Relaxed structures: Pm-3m HoRh(110) on Cmc21 ZrGeTe4(010)

8 cells of HoRh(110) on 3 of ZrGeTe4(010), with [1-1-1] along [10-1]; the film is strained by +2.5% and +0.6% in the plane and −1.5% along its normal. The learned potential PET-MAD placed the film on the substrate, for up to three pairs of terminations. DFT then relaxed up to 6 Å on each side of the interface, with the rest of the substrate held and the rest of the film rigid, and the same atoms of each slab alone.

The interface (18 Ge, 40 Ho, 40 Rh, 72 Te and 18 Zr atoms), relaxed in r2SCAN+rVV10:
188
Lattice="3.9951 11.0912 0 -11.9854 0 0 0 0 48" pbc="T T F"
Te -7.984 10.726 6.545
Te -3.989 10.726 6.545
Te 0.006 10.726 6.545
Te -7.988 2.08 7.783
Te -3.993 2.08 7.783
Te 0.002 2.08 7.783
Te -5.997 8.044 8.14
Te -2.002 8.044 8.14
Te 1.993 8.044 8.14
Zr -9.986 0.023 8.666
Zr -5.991 0.023 8.666
Zr -1.996 0.023 8.666
Te -9.989 4.697 9.785
Te -5.994 4.697 9.785
Te -1.999 4.697 9.785
Ge -7.992 7.691 9.901
Ge -3.997 7.691 9.901
Ge -0.002 7.691 9.901
Ge -9.988 2.131 10.585
Ge -5.993 2.131 10.585
Ge -1.998 2.131 10.585
Te -7.987 10.258 10.704
Te -3.992 10.258 10.704
Te 0.003 10.258 10.704
Zr -7.99 5.552 11.811
Zr -3.995 5.552 11.811
Zr 0 5.552 11.811
Te -7.99 2.52 12.329
Te -3.995 2.52 12.329
Te 0 2.52 12.329
Te -5.993 7.613 12.661
Te -1.998 7.613 12.661
Te 1.998 7.613 12.661
Te -9.988 5.219 13.995
Te -5.993 5.219 13.995
Te -1.998 5.219 13.995
Te -5.993 10.764 14.587
Te -1.998 10.764 14.587
Te 1.998 10.764 14.587
Te -9.988 2.068 15.921
Te -5.993 2.068 15.921
Te -1.998 2.068 15.921
Te -7.99 8.065 16.253
Te -3.995 8.065 16.253
Te 0 8.065 16.253
Zr -7.99 0.006 16.771
Zr -3.995 0.006 16.771
Zr 0 0.006 16.771
Te -7.99 4.695 17.905
Te -3.995 4.695 17.905
Te 0 4.695 17.905
Ge -5.993 7.665 18.004
Ge -1.998 7.665 18.004
Ge 1.998 7.665 18.004
Ge -7.99 2.119 18.706
Ge -3.995 2.119 18.706
Ge 0 2.119 18.706
Te -5.993 10.241 18.805
Te -1.998 10.241 18.805
Te 1.998 10.241 18.805
Zr -5.993 5.552 19.939
Zr -1.998 5.552 19.939
Zr 1.998 5.552 19.939
Te -9.988 2.52 20.457
Te -5.993 2.52 20.457
Te -1.998 2.52 20.457
Te -7.99 7.613 20.789
Te -3.995 7.613 20.789
Te 0 7.613 20.789
Te -7.99 5.219 22.122
Te -3.995 5.219 22.122
Te 0 5.219 22.122
Te -7.99 10.764 22.715
Te -3.995 10.764 22.715
Te 0 10.764 22.715
Te -7.99 2.068 24.048
Te -3.995 2.068 24.048
Te 0 2.068 24.048
Te -5.993 8.065 24.381
Te -1.998 8.065 24.381
Te 1.998 8.065 24.381
Zr -6.001 -0.001 24.871
Zr -6.003 11.085 24.865
Zr 2.005 11.088 24.881
Te -5.788 4.687 25.988
Te -10.006 4.698 26.078
Te -2.051 4.739 26.121
Ge -7.986 7.699 26.142
Ge -4 7.713 26.209
Ge 0.002 7.707 26.155
Ge -10.059 2.075 26.738
Ge -5.971 2.122 26.821
Ge -1.966 2.128 26.849
Te -7.989 10.265 26.891
Te -3.992 10.29 26.905
Te -0.021 10.295 26.872
Zr -7.774 5.449 27.907
Zr -0.113 5.525 28.105
Zr -3.983 5.613 28.285
Te -8.13 2.436 28.538
Te -3.959 2.419 28.65
Te 0.086 2.491 28.677
Te -6 7.768 28.766
Te -1.966 7.773 29.148
Te 2.224 6.504 29.65
Te 1.884 10.217 29.908
Te -6.153 4.51 30.021
Te -1.875 4.734 30.243
Ho -7.904 1.198 31.653
Ho -1.641 1.401 31.722
Ho -9.824 4.022 31.719
Rh -2.889 6.827 31.716
Ho -5.749 6.923 31.746
Ho -7.728 9.626 31.668
Ho -1.858 9.611 31.734
Ho 0.114 6.885 31.781
Ho -4.052 3.874 32.011
Rh -4.955 1.182 32.119
Rh -10.768 1.298 32.12
Rh -8.642 6.991 32.111
Rh 0.812 9.441 32.147
Rh -4.756 9.575 32.069
Rh -7.137 3.728 32.248
Rh -0.53 4.083 32.284
Rh -2.788 2.635 34.213
Ho -7.815 5.442 34.232
Rh -4.799 5.42 34.19
Ho -1.835 5.422 34.227
Rh 1.199 5.413 34.211
Rh -6.806 8.199 34.195
Ho -3.79 8.187 34.214
Rh -0.87 8.182 34.226
Ho 2.181 8.223 34.208
Ho -5.801 10.929 34.224
Rh -2.844 10.931 34.192
Ho 0.194 10.994 34.22
Rh 3.187 10.972 34.154
Ho -5.879 2.543 34.314
Rh -8.834 2.604 34.251
Ho 0.232 2.585 34.333
Rh -10.801 1.25 36.569
Ho -7.804 1.25 36.569
Rh -4.808 1.25 36.569
Ho -1.812 1.25 36.569
Ho -9.802 4.023 36.569
Rh -6.806 4.023 36.569
Ho -3.809 4.023 36.569
Rh -0.813 4.023 36.569
Rh -8.803 6.796 36.569
Ho -5.807 6.796 36.569
Rh -2.811 6.796 36.569
Ho 0.186 6.796 36.569
Ho -7.804 9.569 36.569
Rh -4.808 9.569 36.569
Ho -1.812 9.569 36.569
Rh 1.185 9.569 36.569
Rh -8.804 2.635 39.034
Ho -5.807 2.636 38.951
Rh -2.811 2.635 39.034
Ho 0.185 2.636 38.951
Ho -7.805 5.409 38.951
Rh -4.809 5.408 39.034
Ho -1.812 5.409 38.951
Rh 1.184 5.408 39.034
Rh -6.806 8.181 39.034
Ho -3.81 8.182 38.951
Rh -0.814 8.181 39.034
Ho 2.183 8.182 38.951
Ho -5.807 10.955 38.951
Rh -2.811 10.954 39.034
Ho 0.185 10.955 38.951
Rh 3.182 10.954 39.034
Rh -10.805 1.249 41.144
Rh -4.812 1.249 41.144
Rh -6.81 4.022 41.144
Rh -0.817 4.022 41.144
Rh -8.807 6.795 41.144
Rh -2.815 6.795 41.144
Rh -4.812 9.568 41.144
Rh 1.181 9.568 41.144
Ho -7.801 1.25 41.387
Ho -1.808 1.25 41.387
Ho -9.799 4.023 41.387
Ho -3.806 4.023 41.387
Ho -5.804 6.796 41.387
Ho 0.189 6.796 41.387
Ho -7.801 9.569 41.387
Ho -1.808 9.569 41.387

The strained slab of Pm-3m HoRh(110) alone (40 Ho and 40 Rh atoms), relaxed in r2SCAN+rVV10:
80
Lattice="3.9951 11.0912 0 -11.9854 0 0 0 0 23.04" pbc="T T F"
Ho -7.827 1.248 6.779
Ho -1.834 1.248 6.779
Ho -9.825 4.021 6.779
Ho -3.832 4.021 6.779
Ho -5.829 6.794 6.779
Ho 0.163 6.794 6.779
Ho -7.827 9.566 6.779
Ho -1.834 9.566 6.779
Rh -10.826 1.247 7.043
Rh -4.833 1.247 7.043
Rh -6.831 4.02 7.043
Rh -0.838 4.02 7.043
Rh -8.828 6.793 7.043
Rh -2.836 6.793 7.043
Rh -4.833 9.566 7.043
Rh 1.159 9.566 7.043
Rh -8.827 2.635 9.125
Rh -2.834 2.635 9.125
Rh -4.832 5.408 9.125
Rh 1.161 5.408 9.125
Rh -6.829 8.181 9.125
Rh -0.836 8.181 9.125
Rh -2.834 10.953 9.125
Rh 3.159 10.953 9.125
Ho -5.83 2.635 9.176
Ho 0.162 2.635 9.176
Ho -7.828 5.408 9.176
Ho -1.835 5.408 9.176
Ho -3.833 8.181 9.176
Ho 2.16 8.181 9.176
Ho -5.83 10.954 9.176
Ho 0.162 10.954 9.176
Rh -10.825 1.249 11.517
Ho -7.828 1.249 11.517
Rh -4.832 1.249 11.517
Ho -1.835 1.249 11.517
Ho -9.826 4.021 11.517
Rh -6.829 4.021 11.517
Ho -3.833 4.021 11.517
Rh -0.837 4.021 11.517
Rh -8.827 6.794 11.517
Ho -5.831 6.794 11.517
Rh -2.834 6.794 11.517
Ho 0.162 6.794 11.517
Ho -7.828 9.567 11.517
Rh -4.832 9.567 11.517
Ho -1.835 9.567 11.517
Rh 1.161 9.567 11.517
Ho -5.831 2.635 13.899
Ho 0.162 2.635 13.899
Ho -7.829 5.407 13.899
Ho -1.836 5.407 13.899
Ho -3.833 8.18 13.899
Ho 2.159 8.18 13.899
Ho -5.831 10.953 13.899
Ho 0.162 10.953 13.899
Rh -8.828 2.634 13.982
Rh -2.835 2.634 13.982
Rh -4.833 5.406 13.982
Rh 1.16 5.406 13.982
Rh -6.83 8.179 13.982
Rh -0.837 8.179 13.982
Rh -2.835 10.952 13.982
Rh 3.158 10.952 13.982
Rh -10.829 1.247 16.092
Rh -4.836 1.247 16.092
Rh -6.833 4.02 16.092
Rh -0.841 4.02 16.092
Rh -8.831 6.793 16.092
Rh -2.838 6.793 16.092
Rh -4.836 9.566 16.092
Rh 1.157 9.566 16.092
Ho -7.825 1.248 16.335
Ho -1.832 1.248 16.335
Ho -9.823 4.021 16.335
Ho -3.83 4.021 16.335
Ho -5.827 6.794 16.335
Ho 0.165 6.794 16.335
Ho -7.825 9.567 16.335
Ho -1.832 9.567 16.335
